Relaxed surfaces of AlSbGe8 (Pmn21)

Miller indices refer to the conventional cell with roughly a = 4.1 Å, b = 41.1 Å, c = 5.7 Å. A slab's termination, or an adsorbate's site, needn't be the most stable one. Unless it was free, the lattice is the bulk crystal's, which may come from another functional.

A (010) slab (4 Al, 32 Ge and 4 Sb atoms), relaxed in r2SCAN+rVV10:
40
Lattice="4.0672 0 0 0 5.7263 0 0 0 52.9667" pbc="T T F"
Sb 0 1.073 6.802
Al 2.034 2.413 7.657
Al 0 0.199 9.366
Sb 2.034 4.278 9.504
Ge 0 1.471 11.514
Ge 2.034 2.85 11.722
Ge 0 0.066 13.541
Ge 2.034 4.393 13.613
Ge 0 1.509 15.54
Ge 2.034 2.922 15.576
Ge 0 0.062 17.534
Ge 2.034 4.375 17.556
Ge 0 1.51 19.525
Ge 2.034 2.924 19.538
Ge 0 0.061 21.514
Ge 2.034 4.374 21.522
Ge 0 1.51 23.501
Ge 2.034 2.924 23.507
Ge 0 0.061 25.488
Ge 2.034 4.373 25.493
Ge 0 1.51 27.474
Ge 2.034 2.924 27.479
Ge 0 0.061 29.46
Ge 2.034 4.373 29.465
Ge 0 1.51 31.445
Ge 2.034 2.925 31.453
Ge 0 0.061 33.429
Ge 2.034 4.373 33.442
Ge 0 1.511 35.411
Ge 2.034 2.926 35.433
Ge 0 0.059 37.391
Ge 2.034 4.373 37.427
Ge 0 1.53 39.354
Ge 2.034 2.929 39.426
Ge 0 5.714 41.244
Ge 2.034 4.334 41.452
Sb 0 1.415 43.463
Al 2.034 3.062 43.601
Al 0 5.276 45.309
Sb 2.034 3.936 46.164
